Relaxed structures from a DFT study of Ni(Me-amd)2 adsorbed on Ni/Si-terminated NiSi(111) precovered with 2.6 Si per nm²

They can include metastable forms and reference structures, such as a clean host or a free molecule. Learned potentials proposed many of the starting structures, and made any amorphous part.

A slab (Ni56Si68), relaxed in rev-vdW-DF2 with the first 68 atoms held:
124
Lattice="12.7812 0 0 -2.3901 12.0786 0 0 0 27.5" pbc="T T F"
Si 12.391 1.375 6
Si 5.402 4.395 6
Si 11.195 7.415 6
Si 4.207 10.434 6
Ni 7.761 0.351 6.214
Ni 0.773 3.371 6.214
Ni 6.566 6.391 6.214
Ni -0.422 9.41 6.214
Si 2.795 2.331 6.349
Si 8.588 5.351 6.349
Si 1.6 8.37 6.349
Si 7.393 11.39 6.349
Si 8.068 2.721 6.425
Si 1.08 5.741 6.425
Si 6.873 8.76 6.425
Si -0.115 11.78 6.425
Ni 10.09 1.681 6.56
Ni 3.102 4.701 6.56
Ni 8.895 7.721 6.56
Ni 1.907 10.74 6.56
Si 5.46 0.657 6.774
Si 11.253 3.677 6.774
Si 4.265 6.697 6.774
Si 10.058 9.716 6.774
Ni 4.741 2.824 7.511
Ni 10.534 5.844 7.511
Ni 3.546 8.863 7.511
Ni 9.339 11.883 7.511
Ni 1.213 1.257 7.78
Ni 7.007 4.277 7.78
Ni 0.018 7.296 7.78
Ni 5.811 10.316 7.78
Si 7.483 0.404 8.517
Si 0.494 3.424 8.517
Si 6.288 6.443 8.517
Si -0.701 9.463 8.517
Ni 8.646 2.4 8.731
Ni 1.658 5.42 8.731
Ni 7.451 8.439 8.731
Ni 0.463 11.459 8.731
Si 10.668 1.36 8.866
Si 3.16 1.75 8.942
Si 3.68 4.379 8.866
Si 8.953 4.77 8.942
Si 9.473 7.399 8.866
Si 1.965 7.789 8.942
Si 2.485 10.419 8.866
Si 7.758 10.809 8.942
Ni 5.182 0.71 9.077
Ni 10.975 3.73 9.077
Ni 3.987 6.749 9.077
Ni 9.78 9.769 9.077
Si 6.345 2.706 9.291
Si -0.643 5.725 9.291
Si 5.15 8.745 9.291
Si -1.838 11.765 9.291
Ni -0.167 1.853 10.028
Ni 5.627 4.873 10.028
Ni -1.362 7.892 10.028
Ni 4.432 10.912 10.028
Ni 9.087 0.286 10.296
Ni 2.099 3.305 10.296
Ni 7.892 6.325 10.296
Ni 0.903 9.345 10.296
Si 8.368 2.453 11.033
Si 1.38 5.472 11.033
Si 7.173 8.492 11.033
Si 0.185 11.512 11.033
Ni 3.743 1.423 11.24
Ni 9.537 4.442 11.239
Ni 2.549 7.462 11.238
Ni 8.342 10.482 11.239
Si 5.757 0.365 11.426
Si 11.036 0.772 11.441
Si 11.551 3.386 11.427
Si 4.047 3.792 11.441
Si 4.562 6.405 11.426
Si 9.841 6.812 11.441
Si 10.355 9.425 11.426
Si 2.853 9.831 11.441
Ni 6.065 2.748 11.605
Ni -0.923 5.768 11.604
Ni 4.871 8.787 11.604
Ni -2.118 11.806 11.604
Si 1.448 1.724 11.795
Si 7.241 4.744 11.795
Si 0.253 7.764 11.795
Si 6.046 10.783 11.795
Ni 7.702 0.884 12.547
Ni 0.714 3.905 12.547
Ni 6.506 6.924 12.547
Ni -0.482 9.944 12.547
Ni 9.918 2.281 12.808
Ni 2.93 5.3 12.807
Ni 8.723 8.319 12.807
Ni 1.735 11.338 12.808
Si 3.457 1.419 13.575
Si 9.248 4.438 13.575
Si 2.258 7.458 13.573
Si 8.054 10.479 13.573
Ni 11.466 0.446 13.719
Ni 4.476 3.465 13.718
Ni 10.269 6.484 13.72
Ni 3.283 9.503 13.72
Ni 1.056 1.571 13.997
Si 6.271 2.175 13.99
Si 11.909 2.757 14.023
Ni 6.846 4.59 13.995
Si -0.716 5.195 13.992
Si 4.92 5.776 14.024
Ni -0.142 7.61 13.995
Si 5.079 8.214 13.993
Si 10.713 8.796 14.025
Ni 5.654 10.63 13.996
Si -1.91 11.234 13.991
Si 3.726 11.814 14.025
Si 9.25 0.516 14.336
Si 2.261 3.536 14.337
Si 8.053 6.554 14.336
Si 1.066 9.573 14.336
Si 8.404 2.683 14.936
Si 1.418 5.703 14.935
Si 7.214 8.723 14.935
Si 0.224 11.742 14.935
